Relaxed surfaces of CaIn (Pm-3m)

Miller indices refer to the conventional cell with roughly a = 3.8 Å. A slab's termination, or an adsorbate's site, needn't be the most stable one. Unless it was free, the lattice is the bulk crystal's, which may come from another functional.

A (110) slab (6 Ca and 6 In atoms), relaxed in r2SCAN:
12
Lattice="3.8389 0 0 0 5.4291 0 0 0 28.5927" pbc="T T F"
Ca 0 0 7.252
In 1.919 2.715 7.635
In 1.919 0 9.918
Ca 0 2.715 10.353
Ca 0 0 12.773
In 1.919 2.715 13.142
In 1.919 0 15.451
Ca 0 2.715 15.82
Ca 0 0 18.24
In 1.919 2.715 18.675
In 1.919 0 20.958
Ca 0 2.715 21.341

A (211) slab (10 Ca and 10 In atoms), relaxed in r2SCAN:
20
Lattice="5.4291 0 0 0 6.6493 0 0 0 29.1252" pbc="T T F"
Ca 0 0.065 7.544
In 0 3.346 7.772
In 2.715 1.446 8.744
Ca 2.715 4.666 8.968
Ca 0 2.041 10.744
In 0 5.295 10.677
Ca 2.715 0.098 12.117
In 2.715 3.489 12.059
Ca 0 4.338 13.84
In 0 0.974 13.94
In 2.715 5.675 15.185
Ca 2.715 2.311 15.285
Ca 0 6.552 17.008
In 0 3.161 17.066
In 2.715 1.354 18.448
Ca 2.715 4.609 18.381
Ca 0 1.983 20.158
In 0 5.203 20.381
In 2.715 3.303 21.354
Ca 2.715 6.584 21.581

A (321) slab (15 Ca and 15 In atoms), relaxed in r2SCAN:
30
Lattice="6.6493 0 0 2.2164 8.2931 0 0 0 29.384" pbc="T T F"
Ca 4.576 7.772 7.453
In 7.892 7.233 7.721
Ca 2.69 4.491 8.314
In 5.989 5.001 8.524
Ca 6.085 1.824 9.088
In 2.768 1.681 9.659
In 3.209 7.337 10.413
Ca 6.57 7.154 10.773
In 7.615 3.915 11.295
Ca 4.335 4.226 11.587
In 5.7 1.306 12.525
Ca 2.312 1.188 12.7
Ca 2.106 6.475 13.627
In 5.434 6.542 13.813
In 3.325 3.554 14.692
Ca 6.649 3.554 14.692
In 1.215 0.566 15.571
Ca 4.543 0.633 15.757
Ca 4.338 5.92 16.684
In 7.598 5.803 16.86
Ca 2.314 2.883 17.797
In 5.684 3.193 18.089
Ca 2.295 8.247 18.611
In 5.657 8.065 18.971
In 3.881 5.428 19.725
Ca 7.214 5.285 20.296
In 0.66 2.107 20.86
Ca 3.959 2.617 21.07
In 7.623 8.169 21.663
Ca 4.29 7.629 21.931

A (221) slab (24 Ca and 24 In atoms), relaxed in r2SCAN:
48
Lattice="8.5841 0 0 -3.4337 10.301 0 0 0 30.3758" pbc="T T F"
Ca 8.475 0.308 7.644
In 0.633 3.434 8.261
In -0.774 8.874 8.336
Ca 3.447 1.743 8.363
Ca 1.72 6.539 8.751
In 2.241 9.729 9.263
In 4.347 4.614 9.607
Ca 5.174 7.772 10.023
Ca 6.847 2.413 10.204
In -1 5.555 10.226
In 1.173 0.585 10.595
Ca 1.648 3.715 11.352
Ca 0.002 8.606 11.494
In 4.11 1.54 11.677
In 2.778 6.706 11.974
Ca 3.397 9.949 12.483
Ca 5.208 4.623 12.71
In 5.758 7.826 13.309
In -0.71 2.74 13.46
Ca -0.043 5.941 13.726
Ca 1.747 0.572 13.914
In 2.342 3.763 14.535
In 0.991 8.972 14.727
Ca 5.141 1.821 15.058
Ca 3.443 6.763 15.318
In 4.159 9.913 15.649
In 6.242 4.822 15.841
Ca -1.747 8.012 16.462
Ca 0.043 2.643 16.65
In 0.71 5.844 16.916
In 2.827 0.758 17.067
Ca 3.376 3.961 17.665
Ca 1.753 8.936 17.893
In 5.806 1.878 18.401
In 4.474 7.045 18.699
Ca 5.149 10.279 18.882
Ca 6.936 4.869 19.024
In -1.173 7.999 19.781
In 1 3.029 20.15
Ca 1.737 6.171 20.172
Ca 3.41 0.812 20.353
In 4.237 3.97 20.769
In 2.91 9.156 21.113
Ca 6.864 2.045 21.625
Ca 5.137 6.841 22.013
In -2.66 10.011 22.039
In -0.633 5.15 22.114
Ca 0.109 8.276 22.732
